Relaxed structures from a DFT study of interstitial H in amorphous In-Zn oxide (In:Zn = 1:2)

They can include metastable forms and reference structures, such as a clean host or a free molecule. Learned potentials proposed many of the starting structures, and made any amorphous part.

A periodic cell (HIn24O84Zn48, charge +1), relaxed in r2SCAN:
157
Lattice="12.4829 0 0 0 12.4829 0 0 0 12.4829" pbc="T T T"
Zn 2.583 0.076 0.108
O 12.316 11.893 0.087
In 4.876 7.959 0.275
O 2.316 4.546 0.545
O 11.6 2.911 0.602
O 8.102 3.778 0.623
In 8.425 8.996 0.645
O 9.016 6.826 0.653
Zn 11.499 0.976 0.843
O 11.487 8.485 0.798
O 7.498 11.135 0.847
Zn 5.595 11.451 0.816
O 2.82 7.76 0.929
O 9.484 0.88 0.966
O 2.297 10.814 1.048
O 2.191 1.677 1.083
O 5.675 6.046 1.059
O 5.063 2.835 1.157
Zn 9.713 2.909 1.264
Zn 4.174 4.598 1.308
O 11.438 5.689 1.256
In 0.471 4.36 1.524
O 5.127 9.662 1.685
Zn 6.801 3.171 1.995
Zn 3.794 1.709 2.192
In 0.557 11.317 2.171
Zn 12.342 7.746 2.301
In 8.324 12.211 2.445
O 4.727 12.453 2.436
In 9.698 6.002 2.499
O 12.216 0.68 2.693
O 8.432 8.893 2.72
Zn 2.737 7.282 2.827
In 3.557 10.674 2.798
O 9.747 3.898 2.967
O 1.031 6.357 2.971
O 7.435 1.557 3.087
O 3.702 5.536 3.05
Zn 5.593 6.133 3.061
Zn 6.574 9.439 3.059
O 12.374 9.633 3.244
Zn 1.234 1.672 3.445
O 0.608 3.617 3.433
O 9.897 11.327 3.383
O 6.435 4.406 3.512
O 10.852 7.305 3.668
O 1.994 11.785 3.672
In 10.238 9.337 3.829
Zn 5.845 0.581 3.934
O 3.047 2.423 3.851
H 7.643 5.322 3.922
O 5.735 7.855 3.948
O 2.965 8.929 3.912
O 6.839 11.277 3.884
Zn 10.994 0.17 4.142
Zn 8.736 2.579 4.125
Zn 11.313 3.557 4.157
O 8.328 6.027 4.195
In 2.494 4.442 4.348
Zn 12.385 6.182 4.562
Zn 1.175 9.31 4.71
O 10.469 1.935 4.812
Zn 7.1 7.312 5.205
Zn 4.368 8.505 5.289
In 5.915 3.726 5.424
O 5.365 1.604 5.509
O 10.957 4.954 5.531
Zn 1.345 12.119 5.492
O 1.045 1.636 5.593
O 0.486 7.745 5.685
Zn 7.134 10.827 5.69
O 7.946 3.146 5.815
O 11.756 12.101 5.837
O 1.277 5.162 5.879
In 3.134 1.899 6.002
O 3.891 3.956 6.035
O 10.415 9.382 5.983
In 8.902 5.111 6.174
O 7.228 8.983 6.177
O 6.721 5.658 6.28
O 3.83 6.993 6.357
O 1.203 10.338 6.369
Zn 11.27 7.612 6.502
O 3.268 12.353 6.492
In 11.593 1.544 6.622
O 4.688 9.935 6.623
Zn 5.165 0.055 6.888
Zn 7.995 1.469 6.891
Zn 11.745 10.557 6.933
Zn 12.226 4.756 7.027
In 1.874 6.891 7.031
O 7.107 12.192 7.018
O 9.578 6.963 7.126
Zn 8.902 8.82 7.087
Zn 5.297 6.313 7.396
In 2.896 10.458 7.539
O 9.797 1.32 7.662
Zn 3.323 4.254 7.937
Zn 6.074 9.47 7.95
O 11.922 3.168 7.964
O 2.675 2.411 8.141
O 8.89 4.653 8.247
O 12.239 6.521 8.204
O 2.12 8.532 8.503
O 5.248 4.569 8.616
O 5.075 0.872 8.719
Zn 9.363 2.916 8.747
O 7.46 2.096 8.751
O 2.457 5.742 8.787
O 5.518 7.693 8.805
O 8.203 9.139 8.839
O 11.644 10.174 8.83
Zn 5.634 2.687 8.919
O 12.196 0.509 9.063
In 0.874 2.258 9.192
Zn 7.176 4.966 9.18
In 9.917 6.328 9.15
In 6.979 0.023 9.394
O 2.745 11.391 9.386
Zn 10.326 0.686 9.483
O 5.955 10.683 9.483
Zn 3.383 0.947 9.553
In 0.225 8.401 9.562
In 3.595 7.516 9.662
Zn 0.641 5.412 9.825
In 9.768 9.962 9.875
O 8.974 11.945 10.028
Zn 7.051 8.096 10.052
O 8.041 6.404 10.216
O 10.675 8.015 10.247
In 0.775 11.663 10.265
Zn 4.355 10.827 10.511
O 9.83 2.376 10.579
O 10.991 5.284 10.618
O 0.786 3.653 10.703
Zn 4.704 4.54 10.729
O 1.856 0.968 10.819
O 4.036 2.732 10.841
O 6.656 4.176 10.928
O 0.809 6.923 11.091
O 0.694 9.776 11.128
Zn 11.288 3.49 11.244
O 3.817 9.053 11.171
O 4.065 6.253 11.264
O 7.011 0.989 11.415
Zn 7.975 2.689 11.366
Zn 2.265 2.81 11.904
O 4.436 12.231 11.948
Zn 5.247 1.657 11.974
In 11.124 6.85 12.037
O 6.822 8.197 11.987
O 9.656 10.218 11.962
Zn 8.609 12.221 12.008
In 7.428 5.732 12.238
Zn 2.271 6.298 12.194
Zn 2.175 9.287 12.301
Zn 11.569 10.128 12.392

A periodic cell (HIn24O84Zn48, charge +1), relaxed in HSE06:
157
Lattice="12.4829 0 0 0 12.4829 0 0 0 12.4829" pbc="T T T"
Zn 2.534 0.035 0.047
In 4.874 7.961 0.257
O 12.289 11.865 0.258
O 11.605 2.917 0.623
O 8.088 3.77 0.626
O 2.288 4.554 0.552
In 8.409 8.995 0.639
O 8.985 6.829 0.672
O 11.551 8.467 0.738
Zn 5.581 11.448 0.823
Zn 11.498 0.987 0.921
O 2.836 7.766 0.903
O 7.495 11.151 0.86
O 9.477 0.88 1.001
O 2.196 1.653 1.011
O 5.664 6.045 1.039
O 2.298 10.806 1.058
O 5.042 2.821 1.169
O 11.387 5.662 1.228
Zn 9.713 2.925 1.271
Zn 4.152 4.582 1.317
In 0.455 4.4 1.542
O 5.125 9.65 1.679
Zn 6.782 3.157 2.003
Zn 3.739 1.682 2.176
In 0.572 11.338 2.206
Zn 12.311 7.798 2.308
O 4.696 12.441 2.44
In 9.695 6.012 2.5
In 8.315 12.207 2.46
O 8.447 8.933 2.704
O 12.226 0.693 2.775
Zn 2.72 7.27 2.791
In 3.554 10.647 2.781
O 0.998 6.38 2.911
O 9.731 3.912 2.974
Zn 5.589 6.125 3.043
O 7.438 1.552 3.099
O 3.689 5.53 3.053
Zn 6.574 9.439 3.053
O 12.33 9.662 3.251
Zn 1.166 1.739 3.542
O 0.586 3.676 3.452
O 6.432 4.407 3.518
O 9.808 11.352 3.526
O 10.834 7.326 3.653
O 1.995 11.68 3.715
O 3.012 2.423 3.846
Zn 5.833 0.576 3.92
H 7.651 5.332 3.934
O 5.753 7.841 3.94
O 2.962 8.903 3.888
In 10.224 9.355 3.851
O 6.809 11.274 3.879
Zn 8.732 2.587 4.137
Zn 10.979 0.178 4.19
Zn 11.282 3.588 4.178
O 8.332 6.027 4.203
In 2.514 4.438 4.362
Zn 12.413 6.202 4.537
Zn 1.178 9.328 4.691
O 10.472 1.96 4.849
Zn 7.106 7.319 5.21
Zn 4.356 8.461 5.256
In 5.925 3.731 5.42
O 5.363 1.62 5.493
O 10.947 4.997 5.539
Zn 1.351 12.123 5.508
O 1.061 1.636 5.626
O 0.496 7.749 5.674
Zn 7.167 10.839 5.674
O 7.943 3.163 5.826
O 1.29 5.178 5.856
O 11.77 12.119 5.875
In 3.15 1.891 5.994
O 3.903 3.941 6.023
O 10.428 9.363 5.999
In 8.897 5.121 6.191
O 7.259 8.997 6.179
O 6.724 5.664 6.282
O 3.816 6.977 6.36
O 1.212 10.334 6.375
Zn 11.279 7.591 6.506
O 3.301 12.354 6.479
In 11.596 1.548 6.649
O 4.695 9.89 6.585
Zn 5.192 0.1 6.899
Zn 8.007 1.479 6.905
Zn 11.752 10.543 6.923
Zn 12.237 4.767 7.005
In 1.867 6.893 7.03
O 7.123 12.201 7.006
Zn 8.912 8.805 7.108
O 9.584 6.953 7.153
Zn 5.287 6.306 7.392
In 2.933 10.435 7.475
O 9.802 1.355 7.678
O 11.975 3.176 7.943
Zn 3.33 4.241 7.929
Zn 6.071 9.459 7.925
O 2.686 2.397 8.133
O 12.266 6.532 8.188
O 8.882 4.668 8.259
O 2.123 8.52 8.503
O 5.253 4.558 8.614
O 5.098 0.866 8.739
O 7.464 2.086 8.768
Zn 9.341 2.931 8.771
O 2.465 5.735 8.77
O 5.52 7.69 8.802
O 11.676 10.188 8.845
O 8.247 9.128 8.868
O 12.193 0.523 9.001
Zn 5.646 2.68 8.973
In 0.89 2.248 9.179
Zn 7.17 4.981 9.192
In 9.9 6.335 9.171
O 2.788 11.355 9.308
In 6.998 0.017 9.401
Zn 10.326 0.705 9.486
Zn 3.389 0.933 9.531
O 5.981 10.682 9.451
In 3.598 7.516 9.648
In 0.241 8.388 9.573
Zn 0.651 5.406 9.813
In 9.791 9.963 9.892
O 8.993 11.942 10.045
Zn 7.053 8.103 10.056
In 0.808 11.599 10.051
O 8.04 6.404 10.246
O 10.699 8.013 10.234
Zn 4.382 10.814 10.486
O 9.836 2.386 10.59
O 10.999 5.29 10.609
O 1.828 0.888 10.748
O 0.789 3.631 10.686
Zn 4.702 4.545 10.717
O 4.028 2.731 10.834
O 6.652 4.179 10.931
O 0.82 6.918 11.075
O 0.706 9.825 11.097
O 4.058 6.256 11.242
O 3.821 9.048 11.152
Zn 11.3 3.495 11.26
O 7.001 0.986 11.41
Zn 7.967 2.681 11.375
Zn 2.255 2.811 11.895
O 4.428 12.21 11.93
Zn 5.219 1.638 11.978
In 11.14 6.844 12.027
O 6.81 8.227 11.988
O 9.653 10.19 11.965
Zn 8.604 12.231 12.027
Zn 2.28 6.302 12.187
In 7.426 5.715 12.254
Zn 2.182 9.31 12.286
Zn 11.576 10.141 12.384

A periodic cell (HIn24O84Zn48, charge +1), relaxed in r2SCAN:
157
Lattice="12.4829 0 0 0 12.4829 0 0 0 12.4829" pbc="T T T"
Zn 2.571 0.071 0.111
O 12.296 11.888 0.112
In 4.882 7.95 0.268
O 11.607 2.931 0.628
O 8.099 3.769 0.611
O 2.3 4.548 0.572
In 8.422 8.988 0.636
O 8.981 6.813 0.715
O 7.485 11.138 0.835
Zn 5.583 11.443 0.817
O 9.465 0.914 0.939
Zn 11.479 0.982 0.86
O 2.836 7.761 0.943
O 11.363 8.496 0.87
O 2.201 1.669 1.1
O 5.681 6.03 1.074
O 2.291 10.809 1.052
O 5.059 2.834 1.184
Zn 9.723 2.947 1.268
Zn 4.165 4.598 1.306
O 11.395 5.735 1.379
In 0.451 4.401 1.555
O 5.124 9.654 1.689
Zn 6.821 3.111 1.943
Zn 3.798 1.682 2.21
In 0.554 11.33 2.18
Zn 12.283 7.733 2.34
In 8.306 12.239 2.412
O 4.74 12.434 2.459
In 9.633 6.029 2.621
O 12.231 0.709 2.696
O 8.41 8.911 2.71
Zn 2.753 7.281 2.836
In 3.546 10.66 2.804
O 9.729 3.879 2.994
Zn 5.578 6.202 3.044
O 1.039 6.382 2.952
O 7.417 1.565 3.095
O 3.722 5.523 3.076
Zn 6.561 9.456 3.072
O 9.953 11.39 3.239
O 12.377 9.639 3.25
Zn 1.246 1.683 3.457
O 0.624 3.65 3.466
O 6.449 4.4 3.536
In 10.211 9.422 3.742
O 2.003 11.801 3.668
H 7.296 4.932 3.799
O 10.827 7.359 3.804
O 3.063 2.406 3.875
O 2.958 8.921 3.925
O 6.883 11.283 3.903
Zn 5.848 0.559 3.967
O 5.722 7.876 3.975
Zn 11.013 0.175 4.141
Zn 8.75 2.543 4.139
Zn 11.311 3.539 4.163
O 8.293 6.003 4.242
In 2.549 4.414 4.393
Zn 0.055 6.046 4.575
Zn 1.157 9.239 4.722
O 10.479 1.923 4.832
Zn 7.143 7.287 5.172
Zn 4.353 8.496 5.323
O 5.36 1.581 5.538
In 5.922 3.694 5.534
O 10.989 4.967 5.52
Zn 1.338 12.077 5.486
O 1.044 1.604 5.598
O 0.443 7.686 5.705
Zn 7.165 10.79 5.708
O 7.946 3.114 5.818
O 11.753 12.062 5.828
O 1.31 5.104 5.937
Zn 11.029 7.564 5.943
O 10.316 9.451 5.899
In 3.121 1.866 6.035
O 3.898 3.923 6.072
In 8.886 5.117 6.129
O 7.201 8.948 6.195
O 6.674 5.624 6.305
O 3.766 6.993 6.381
O 1.189 10.294 6.364
O 3.25 12.325 6.515
In 11.603 1.499 6.636
O 4.663 9.927 6.655
Zn 5.149 0.003 6.91
Zn 7.996 1.434 6.9
Zn 11.72 10.487 6.909
O 7.094 12.167 7.026
Zn 12.188 4.757 7.072
In 1.808 6.875 7.091
O 9.612 6.961 7.088
Zn 8.895 8.795 7.095
Zn 5.26 6.322 7.391
In 2.862 10.43 7.561
O 9.795 1.282 7.656
O 11.894 3.132 7.97
Zn 3.315 4.239 7.971
Zn 6.07 9.461 7.961
O 2.651 2.402 8.162
O 8.92 4.648 8.207
O 12.261 6.368 8.346
O 2.082 8.515 8.545
O 5.252 4.552 8.623
O 5.064 0.876 8.728
Zn 9.404 2.913 8.714
O 7.472 2.088 8.751
O 2.496 5.743 8.831
O 5.511 7.682 8.812
O 8.19 9.148 8.835
O 11.636 10.145 8.822
Zn 5.651 2.681 8.919
O 12.189 0.485 9.07
In 9.994 6.303 9.117
In 0.849 2.244 9.213
Zn 7.205 4.965 9.155
In 6.97 0.017 9.4
O 2.728 11.38 9.401
Zn 10.316 0.667 9.481
O 5.936 10.686 9.485
Zn 3.373 0.95 9.571
In 0.19 8.366 9.595
In 3.598 7.51 9.675
Zn 0.677 5.394 9.881
In 9.766 9.949 9.871
Zn 7.07 8.061 10.035
O 8.96 11.933 10.023
O 8.077 6.392 10.189
O 10.658 8 10.274
In 0.762 11.64 10.278
Zn 4.344 10.826 10.518
O 9.836 2.361 10.559
O 0.769 3.64 10.726
Zn 4.714 4.541 10.722
O 10.874 5.267 10.728
O 1.84 0.957 10.833
O 4.017 2.741 10.872
O 6.668 4.179 10.913
O 0.765 6.903 11.165
O 3.809 9.051 11.178
O 0.663 9.758 11.158
Zn 7.987 2.683 11.338
Zn 11.271 3.479 11.262
O 4.069 6.248 11.291
O 7 0.995 11.414
Zn 2.251 2.809 11.933
Zn 5.236 1.656 11.973
O 6.827 8.169 11.975
O 9.639 10.223 11.954
O 4.427 12.231 11.955
Zn 8.607 12.217 11.996
In 11.052 6.835 12.101
In 7.447 5.726 12.222
Zn 2.268 6.301 12.215
Zn 2.171 9.281 12.31
Zn 11.546 10.117 12.421

A periodic cell (HIn24O84Zn48, charge +1), relaxed in HSE06:
157
Lattice="12.4829 0 0 0 12.4829 0 0 0 12.4829" pbc="T T T"
Zn 2.509 0.03 0.04
In 4.881 7.953 0.249
O 12.261 11.859 0.291
O 11.606 2.936 0.646
O 8.086 3.766 0.617
O 2.272 4.559 0.582
In 8.409 8.988 0.628
O 8.961 6.816 0.73
O 11.418 8.475 0.814
O 7.476 11.157 0.842
Zn 5.562 11.443 0.818
Zn 11.472 0.99 0.94
O 2.853 7.772 0.92
O 9.453 0.913 0.974
O 2.207 1.649 1.014
O 5.672 6.031 1.057
O 2.289 10.806 1.063
O 5.038 2.824 1.196
Zn 9.717 2.959 1.279
Zn 4.146 4.585 1.315
O 11.355 5.712 1.367
In 0.433 4.424 1.568
O 5.118 9.647 1.679
Zn 6.802 3.098 1.948
Zn 3.736 1.657 2.19
In 0.568 11.355 2.222
Zn 12.248 7.773 2.352
In 8.285 12.237 2.424
O 4.709 12.429 2.456
In 9.628 6.034 2.627
O 8.421 8.958 2.688
O 12.237 0.728 2.779
Zn 2.739 7.277 2.801
In 3.541 10.643 2.787
O 1.013 6.411 2.906
O 9.714 3.886 3.005
Zn 5.576 6.194 3.026
O 7.417 1.564 3.106
O 3.712 5.522 3.079
Zn 6.557 9.458 3.06
O 12.334 9.67 3.262
O 9.853 11.426 3.394
O 0.604 3.714 3.489
O 6.452 4.407 3.548
Zn 1.178 1.747 3.566
O 2.011 11.733 3.701
H 7.294 4.931 3.806
O 10.795 7.39 3.783
In 10.192 9.45 3.766
O 3.029 2.409 3.869
O 2.953 8.905 3.903
O 6.84 11.281 3.899
Zn 5.83 0.558 3.952
O 5.74 7.863 3.963
Zn 11 0.191 4.195
Zn 8.748 2.546 4.155
Zn 11.281 3.569 4.188
O 8.303 6.004 4.253
In 2.579 4.411 4.408
Zn 0.114 6.04 4.56
Zn 1.15 9.238 4.706
O 10.483 1.952 4.881
Zn 7.148 7.292 5.176
Zn 4.342 8.451 5.286
O 5.357 1.599 5.524
In 5.933 3.7 5.539
O 10.989 5.019 5.522
Zn 1.344 12.078 5.501
O 1.061 1.603 5.638
O 0.447 7.672 5.696
Zn 7.172 10.799 5.694
O 7.943 3.13 5.831
O 1.336 5.106 5.928
Zn 11.015 7.526 5.899
O 10.336 9.43 5.912
O 11.771 12.076 5.869
In 3.136 1.859 6.029
O 3.914 3.909 6.063
In 8.879 5.127 6.142
O 7.236 8.959 6.196
O 6.672 5.627 6.306
O 3.752 6.982 6.386
O 1.202 10.282 6.361
O 3.285 12.324 6.501
O 4.683 9.88 6.611
In 11.607 1.496 6.675
Zn 5.175 0.054 6.925
Zn 8.004 1.442 6.914
Zn 11.732 10.465 6.897
O 7.107 12.175 7.016
Zn 12.195 4.769 7.059
In 1.801 6.872 7.095
O 9.619 6.95 7.102
Zn 8.913 8.781 7.11
Zn 5.249 6.317 7.389
In 2.908 10.398 7.485
O 9.794 1.316 7.674
Zn 6.077 9.447 7.939
O 11.947 3.139 7.954
Zn 3.325 4.227 7.966
O 2.666 2.387 8.154
O 8.919 4.664 8.215
O 12.276 6.365 8.345
O 2.08 8.499 8.544
O 5.261 4.543 8.624
Zn 9.37 2.925 8.738
O 5.085 0.867 8.752
O 7.47 2.08 8.768
O 2.509 5.738 8.819
O 5.515 7.679 8.813
O 11.679 10.168 8.843
O 8.236 9.139 8.858
O 12.183 0.502 8.991
Zn 5.655 2.673 8.992
In 9.998 6.307 9.125
In 0.868 2.233 9.2
Zn 7.205 4.983 9.166
O 2.771 11.331 9.312
In 6.99 0.01 9.405
Zn 10.315 0.688 9.485
Zn 3.373 0.919 9.54
O 5.966 10.684 9.454
In 0.209 8.348 9.615
In 3.6 7.509 9.663
Zn 0.686 5.387 9.877
In 9.79 9.951 9.887
Zn 7.082 8.064 10.036
In 0.788 11.563 10.033
O 8.98 11.931 10.04
O 8.088 6.393 10.214
O 10.682 8 10.258
Zn 4.372 10.812 10.488
O 9.839 2.371 10.57
O 1.807 0.863 10.748
O 0.776 3.615 10.711
Zn 4.717 4.555 10.712
O 10.889 5.275 10.726
O 4.016 2.747 10.858
O 6.669 4.188 10.917
O 0.679 9.809 11.128
O 0.779 6.9 11.153
O 3.815 9.047 11.159
Zn 11.281 3.483 11.275
O 4.062 6.257 11.274
O 6.988 0.996 11.409
Zn 7.978 2.678 11.351
Zn 2.251 2.82 11.917
O 4.412 12.212 11.93
Zn 5.204 1.635 11.977
O 6.819 8.188 11.976
O 9.637 10.198 11.957
Zn 8.601 12.226 12.012
In 11.052 6.828 12.099
In 7.449 5.719 12.234
Zn 2.276 6.309 12.216
Zn 2.182 9.31 12.296
Zn 11.557 10.128 12.414

A periodic cell (HIn24O84Zn48, charge +1), relaxed in r2SCAN:
157
Lattice="12.4829 0 0 0 12.4829 0 0 0 12.4829" pbc="T T T"
In 4.87 7.92 0.28
O 12.042 11.963 0.48
O 11.779 3.046 0.615
O 8.197 3.728 0.623
O 2.351 4.552 0.615
In 8.351 8.99 0.617
O 8.938 6.857 0.733
O 11.469 8.491 0.807
O 7.382 11.064 0.799
Zn 5.49 11.414 0.797
H 10.308 0.219 0.87
O 9.414 0.623 0.864
Zn 0.035 1.329 0.906
O 2.066 1.61 0.935
O 2.821 7.776 0.918
O 5.006 2.756 1.137
O 5.712 6.025 1.097
O 2.216 10.84 1.065
Zn 10.021 3.573 1.223
O 11.162 5.543 1.335
Zn 4.248 4.576 1.414
In 0.516 4.631 1.632
O 5.065 9.634 1.688
Zn 6.817 3.084 1.939
Zn 3.653 1.683 2.168
In 0.506 11.389 2.304
Zn 12.274 7.922 2.401
In 8.209 12.126 2.412
O 4.642 12.453 2.401
In 9.529 6.174 2.706
O 8.398 8.979 2.699
O 12.316 0.859 2.84
O 0.965 6.468 2.832
Zn 2.766 7.286 2.802
In 3.506 10.642 2.798
O 7.427 1.496 3.053
O 9.681 3.999 3.079
O 3.71 5.586 3.1
Zn 5.756 6.054 3.128
Zn 6.505 9.397 3.066
O 12.309 9.71 3.337
O 6.196 4.208 3.412
O 9.859 11.452 3.376
O 0.593 3.831 3.549
O 1.999 11.709 3.749
Zn 1.128 1.873 3.765
O 10.835 7.446 3.772
In 10.149 9.48 3.825
Zn 5.785 0.577 3.89
O 3.005 2.432 3.867
O 5.703 7.819 3.947
O 2.916 8.894 3.918
O 6.753 11.244 3.871
Zn 10.954 0.283 4.133
Zn 8.713 2.579 4.062
Zn 11.249 3.65 4.219
O 8.343 6.212 4.37
In 2.668 4.463 4.479
Zn 0.16 6.02 4.549
Zn 1.147 9.258 4.754
O 10.474 2.011 4.875
Zn 7.074 7.318 5.247
Zn 4.324 8.409 5.269
In 5.955 3.698 5.388
O 5.354 1.565 5.494
Zn 1.338 12.09 5.532
O 11.002 5.098 5.556
O 0.447 7.663 5.679
Zn 7.084 10.796 5.677
O 1.074 1.629 5.751
O 7.958 3.119 5.783
O 11.761 12.074 5.784
Zn 11.001 7.471 5.883
O 10.334 9.415 5.948
O 1.344 5.095 5.976
In 3.181 1.859 6.063
O 3.953 3.897 6.117
In 8.835 5.139 6.127
O 7.225 8.982 6.226
O 6.634 5.606 6.302
O 3.738 6.954 6.387
O 1.183 10.293 6.408
O 3.281 12.301 6.479
O 4.706 9.862 6.562
In 11.578 1.48 6.678
Zn 7.997 1.457 6.846
Zn 5.173 0.02 6.878
Zn 11.71 10.489 6.875
O 7.106 12.181 6.992
Zn 12.184 4.768 7.083
In 1.782 6.884 7.121
O 9.621 6.956 7.139
Zn 8.909 8.773 7.121
Zn 5.235 6.276 7.402
In 2.941 10.373 7.473
O 9.764 1.264 7.654
Zn 6.089 9.428 7.932
O 11.863 3.157 7.992
Zn 3.324 4.24 7.993
O 2.682 2.396 8.175
O 8.906 4.64 8.211
O 12.295 6.379 8.367
O 2.087 8.514 8.567
O 5.067 0.89 8.695
O 7.481 2.088 8.72
Zn 9.407 2.906 8.701
O 5.255 4.556 8.681
Zn 5.67 2.686 8.827
O 5.512 7.669 8.798
O 11.691 10.168 8.827
O 12.169 0.499 8.875
O 2.511 5.74 8.853
O 8.206 9.1 8.867
In 9.996 6.284 9.13
In 0.859 2.227 9.165
Zn 7.22 4.913 9.208
In 6.984 0.021 9.331
O 2.805 11.34 9.29
O 5.943 10.692 9.409
Zn 10.314 0.654 9.47
Zn 3.388 0.948 9.581
In 0.211 8.342 9.645
In 3.612 7.496 9.684
Zn 0.7 5.393 9.887
In 9.785 9.916 9.871
In 0.787 11.524 9.891
Zn 7.067 8.009 10.028
O 8.966 11.891 9.968
O 8.087 6.35 10.237
O 10.68 7.988 10.277
O 9.879 2.341 10.546
Zn 4.373 10.775 10.466
O 1.742 0.813 10.733
O 0.813 3.616 10.687
Zn 4.735 4.498 10.742
O 10.897 5.259 10.739
O 3.978 2.698 10.857
O 6.679 4.116 10.967
Zn 11.324 3.454 11.208
O 0.785 6.89 11.192
O 3.788 9.046 11.178
O 0.643 9.865 11.156
O 4.099 6.226 11.293
O 7.007 0.965 11.376
Zn 8.05 2.626 11.396
Zn 5.248 1.632 11.948
Zn 2.289 2.9 11.895
O 6.781 8.176 11.948
Zn 8.491 12.073 11.917
O 4.406 12.208 11.88
O 9.623 10.186 11.951
In 11.026 6.827 12.129
Zn 2.314 6.29 12.21
In 7.44 5.688 12.253
Zn 2.146 9.312 12.314
Zn 11.545 10.187 12.431
Zn 2.538 12.461 12.441

A periodic cell (HIn24O84Zn48, charge +1), relaxed in HSE06:
157
Lattice="12.4829 0 0 0 12.4829 0 0 0 12.4829" pbc="T T T"
In 4.869 7.921 0.26
O 12.02 11.946 0.528
O 11.776 3.052 0.617
O 8.192 3.734 0.621
O 2.323 4.558 0.611
In 8.338 8.989 0.615
O 8.92 6.856 0.755
O 11.514 8.471 0.771
O 7.379 11.07 0.811
Zn 5.484 11.411 0.809
H 10.322 0.156 0.893
O 9.433 0.564 0.893
Zn 0.014 1.326 0.929
O 2.053 1.601 0.922
O 2.837 7.779 0.901
O 4.994 2.753 1.145
O 5.704 6.025 1.076
O 2.216 10.84 1.063
Zn 10.021 3.613 1.226
O 11.152 5.546 1.332
Zn 4.231 4.572 1.408
In 0.502 4.64 1.634
O 5.058 9.626 1.686
Zn 6.806 3.083 1.946
Zn 3.632 1.675 2.165
In 0.526 11.387 2.31
Zn 12.247 7.931 2.404
In 8.204 12.115 2.424
O 4.619 12.444 2.408
In 9.523 6.183 2.717
O 8.405 9.013 2.685
O 0.952 6.477 2.812
Zn 2.752 7.28 2.778
In 3.502 10.625 2.785
O 12.332 0.841 2.862
O 7.434 1.492 3.051
O 9.666 4.017 3.082
O 3.695 5.578 3.095
Zn 5.735 6.056 3.109
Zn 6.502 9.397 3.062
O 12.281 9.729 3.331
O 6.2 4.219 3.422
O 0.572 3.856 3.547
O 9.774 11.469 3.51
Zn 1.098 1.914 3.788
O 10.815 7.468 3.757
In 10.14 9.493 3.84
O 1.998 11.651 3.761
Zn 5.785 0.573 3.883
O 2.989 2.444 3.864
O 5.712 7.813 3.947
O 2.912 8.883 3.9
O 6.734 11.242 3.871
Zn 10.963 0.28 4.148
Zn 8.715 2.581 4.067
Zn 11.225 3.675 4.228
O 8.373 6.23 4.397
In 2.689 4.461 4.486
Zn 0.193 6.021 4.545
Zn 1.143 9.263 4.742
O 10.485 2.02 4.877
Zn 7.076 7.324 5.247
Zn 4.308 8.391 5.257
In 5.965 3.7 5.385
O 5.351 1.574 5.484
Zn 1.339 12.091 5.532
O 11.001 5.123 5.559
O 0.45 7.658 5.675
Zn 7.136 10.813 5.665
O 1.085 1.622 5.755
O 7.959 3.13 5.787
O 11.767 12.087 5.81
Zn 10.993 7.456 5.87
In 3.184 1.854 6.049
O 1.364 5.098 5.96
O 10.336 9.402 5.952
O 3.965 3.882 6.105
In 8.83 5.151 6.143
O 7.233 8.998 6.226
O 6.635 5.606 6.301
O 3.726 6.937 6.379
O 1.185 10.292 6.405
O 3.299 12.309 6.48
O 4.675 9.828 6.565
In 11.578 1.488 6.675
Zn 5.186 0.054 6.894
Zn 8.009 1.462 6.856
Zn 11.709 10.482 6.874
O 7.114 12.188 6.985
Zn 12.193 4.777 7.073
In 1.781 6.883 7.117
Zn 8.908 8.756 7.13
O 9.629 6.948 7.159
Zn 5.226 6.272 7.394
In 2.937 10.38 7.454
O 9.777 1.286 7.659
Zn 6.072 9.426 7.915
O 11.908 3.147 7.962
Zn 3.334 4.226 7.984
O 2.686 2.385 8.167
O 8.906 4.65 8.22
O 12.309 6.368 8.362
O 2.078 8.499 8.567
O 5.084 0.884 8.72
O 7.488 2.072 8.729
Zn 9.391 2.912 8.714
O 5.263 4.545 8.677
O 2.53 5.74 8.833
O 5.508 7.665 8.797
O 11.689 10.163 8.834
O 12.175 0.498 8.894
Zn 5.686 2.679 8.874
O 8.231 9.094 8.883
In 0.868 2.215 9.15
In 9.991 6.289 9.144
Zn 7.221 4.933 9.215
In 6.999 0.013 9.337
O 2.802 11.325 9.269
O 5.955 10.698 9.391
Zn 10.312 0.661 9.47
Zn 3.388 0.946 9.566
In 3.611 7.501 9.671
In 0.216 8.341 9.65
Zn 0.73 5.394 9.869
In 9.795 9.911 9.879
In 0.798 11.518 9.866
Zn 7.068 8.016 10.03
O 8.976 11.884 9.979
O 8.085 6.357 10.258
O 10.695 7.983 10.271
Zn 4.382 10.776 10.448
O 9.885 2.349 10.547
O 1.749 0.797 10.713
O 0.81 3.606 10.659
Zn 4.74 4.512 10.73
O 10.873 5.268 10.753
O 3.98 2.711 10.86
O 6.682 4.124 10.965
O 0.647 9.881 11.14
Zn 11.334 3.465 11.204
O 0.796 6.885 11.17
O 3.793 9.045 11.161
O 4.092 6.238 11.274
O 7.011 0.967 11.375
Zn 8.053 2.627 11.399
Zn 5.242 1.63 11.946
Zn 2.28 2.901 11.889
O 9.62 10.157 11.95
Zn 8.49 12.069 11.928
O 4.411 12.201 11.876
O 6.774 8.196 11.953
In 11.025 6.825 12.126
Zn 2.318 6.296 12.203
In 7.445 5.68 12.26
Zn 2.155 9.32 12.3
Zn 11.546 10.181 12.426
Zn 2.542 12.46 12.428
